Relaxed crystal structures

Gd4Ga2O9 (P21/c), relaxed in r2SCAN:
{"group": "P2_1/c", "cell": {"a": 7.505, "b": 10.684, "c": 11.408, "beta": 108.21}, "sites": [["Gd", "4e", 0.0839, 0.1156, 0.4093], ["Gd", "4e", 0.235, 0.6141, 0.7175], ["Gd", "4e", 0.2756, 0.0953, 0.8021], ["Gd", "4e", 0.4083, 0.631, 0.0593], ["Ga", "4e", 0.0851, 0.6777, 0.3877], ["Ga", "4e", 0.4488, 0.1725, 0.122], ["O", "4e", 0.0226, 0.5221, 0.3224], ["O", "4e", 0.0342, 0.2285, 0.7487], ["O", "4e", 0.1153, 0.7378, 0.5422], ["O", "4e", 0.189, 0.0044, 0.6048], ["O", "4e", 0.317, 0.2365, 0.9726], ["O", "4e", 0.32, 0.7314, 0.3848], ["O", "4e", 0.335, 0.0016, 0.3923], ["O", "4e", 0.4326, 0.0052, 0.142], ["O", "4e", 0.4773, 0.2417, 0.7675]]}

Mg2V4O9 (C2/c), relaxed in r2SCAN:
{"group": "C2/c", "cell": {"a": 8.646, "b": 4.998, "c": 13.709, "beta": 90.32}, "sites": [["Mg", "8f", -0.0015, 0.0086, 0.3528], ["V", "8f", 0.1623, 0.5058, 0.0176], ["V", "8f", 0.1648, 0.4885, 0.8139], ["O", "4e", 0, 0.3244, 0.25], ["O", "8f", 0.0079, 0.3557, 0.9163], ["O", "8f", 0.163, 0.1605, 0.7509], ["O", "8f", 0.1733, 0.2083, 0.4177], ["O", "8f", 0.1881, 0.1605, 0.0804]]}

Mg2V4O9 (C2/c), relaxed in r2SCAN:
{"group": "C2/c", "cell": {"a": 8.635, "b": 4.977, "c": 13.891, "beta": 90.22}, "sites": [["Mg", "8f", 0.1639, 0.0037, 0.0218], ["V", "8f", 0.01, 0.4984, 0.1476], ["V", "8f", 0.1728, 0.0218, 0.8196], ["O", "4e", 0, 0.785, 0.25], ["O", "8f", 0.0206, 0.1565, 0.4087], ["O", "8f", 0.1568, 0.3285, 0.2507], ["O", "8f", 0.1584, 0.3113, 0.9127], ["O", "8f", 0.1695, 0.3633, 0.5845]]}

Mg2V4O9 (C2/c), relaxed in HSE06:
{"group": "C2/c", "cell": {"a": 8.718, "b": 4.993, "c": 13.685, "beta": 90.49}, "sites": [["Mg", "8f", -0.0027, 0.011, 0.3536], ["V", "8f", 0.1628, 0.5064, 0.0184], ["V", "8f", 0.1643, 0.4865, 0.8143], ["O", "4e", 0, 0.3201, 0.25], ["O", "8f", 0.0072, 0.3566, 0.9173], ["O", "8f", 0.162, 0.1635, 0.7513], ["O", "8f", 0.1722, 0.2117, 0.4179], ["O", "8f", 0.1894, 0.1584, 0.0802]]}

Bi2Fe4O9 (Pbam), relaxed in r2SCAN:
{"group": "Pbam", "cell": {"a": 8.012, "b": 8.45, "c": 6.006}, "sites": [["Bi", "4g", 0.1801, 0.324, 0], ["Fe", "4e", 0, 0, 0.2605], ["Fe", "4h", 0.1474, 0.6622, 0.5], ["O", "2d", 0, 0.5, 0.5], ["O", "4g", 0.1505, 0.0682, 0], ["O", "4h", 0.1362, 0.091, 0.5], ["O", "8i", 0.1286, 0.7932, 0.2427]]}

Ni2V4O9 (Cc), relaxed in r2SCAN:
{"group": "Cc", "cell": {"a": 9.604, "b": 4.938, "c": 12.325, "beta": 95.02}, "sites": [["Ni", "4a", 0, 0.0001, 0], ["Ni", "4a", 0.1676, 0.5104, 0.8293], ["V", "4a", 0.1, 0.4871, 0.0915], ["V", "4a", 0.266, 0.0068, 0.4299], ["V", "4a", 0.3355, 0.0025, 0.6659], ["V", "4a", 0.4337, 0.5106, 0.7656], ["O", "4a", 0.0178, 0.3413, 0.7299], ["O", "4a", 0.0848, 0.1302, 0.3587], ["O", "4a", 0.1429, 0.3196, 0.9708], ["O", "4a", 0.1911, 0.1687, 0.5715], ["O", "4a", 0.2497, 0.3426, 0.1887], ["O", "4a", 0.3084, 0.1851, 0.7994], ["O", "4a", 0.3562, 0.3281, 0.397], ["O", "4a", 0.4152, 0.1408, 0.0276], ["O", "4a", 0.4702, 0.3066, 0.6386]]}

Ga4V2O9 (P-3c1), relaxed in r2SCAN:
{"group": "P-3c1", "cell": {"a": 5.015, "c": 13.544}, "sites": [["Ga", "4d", "1/3", "2/3", 0.022], ["Ga", "4d", "1/3", "2/3", 0.3132], ["V", "4c", 0, 0, 0.1462], ["O", "6f", 0.3068, 0, 0.25], ["O", "12g", 0.0292, 0.3667, 0.9174]]}

Ga4V2O9 (C2/m), relaxed in r2SCAN:
{"group": "C2/m", "cell": {"a": 12.293, "b": 9.191, "c": 5.859, "beta": 103.66}, "sites": [["Ga", "4i", 0.0922, 0, 0.7947], ["Ga", "8j", 0.0911, 0.3344, 0.7944], ["Ga", "4i", 0.343, 0, 0.6915], ["V", "8j", 0.3417, 0.3349, 0.6802], ["O", "4i", 0.1632, 0, 0.1055], ["O", "8j", 0.163, 0.3345, 0.1057], ["O", "4i", 0.1753, 0, 0.5695], ["O", "8j", 0.1719, 0.3362, 0.5603], ["O", "4i", 0.4955, 0, 0.2563], ["O", "8j", 0.4947, 0.3335, 0.2573]]}

Al2V4O9 (P-3c1), relaxed in r2SCAN:
{"group": "P-3c1", "cell": {"a": 4.939, "c": 13.502}, "sites": [["Al", "4c", 0, 0, 0.1506], ["V", "4d", "1/3", "2/3", 0.0136], ["V", "4d", "1/3", "2/3", 0.3156], ["O", "6f", 0.2926, 0, 0.25], ["O", "12g", 0.0252, 0.3446, 0.9135]]}

Al2V4O9 (P-3c1), relaxed in r2SCAN:
{"group": "P-3c1", "cell": {"a": 4.876, "c": 13.802}, "sites": [["Al", "4d", "1/3", "2/3", 0.0165], ["V", "4d", "1/3", "2/3", 0.3217], ["V", "4c", 0, 0, 0.3499], ["O", "6f", 0.3136, 0, 0.25], ["O", "12g", 0.6342, 0.6532, 0.9221]]}

Ga4Cr2O9 (P-3c1), relaxed in r2SCAN:
{"group": "P-3c1", "cell": {"a": 4.988, "c": 13.459}, "sites": [["Ga", "4d", "1/3", "2/3", 0.0231], ["Ga", "4d", "1/3", "2/3", 0.3152], ["Cr", "4c", 0, 0, 0.151], ["O", "6f", 0.3067, 0, 0.25], ["O", "12g", 0.03, 0.3626, 0.9167]]}
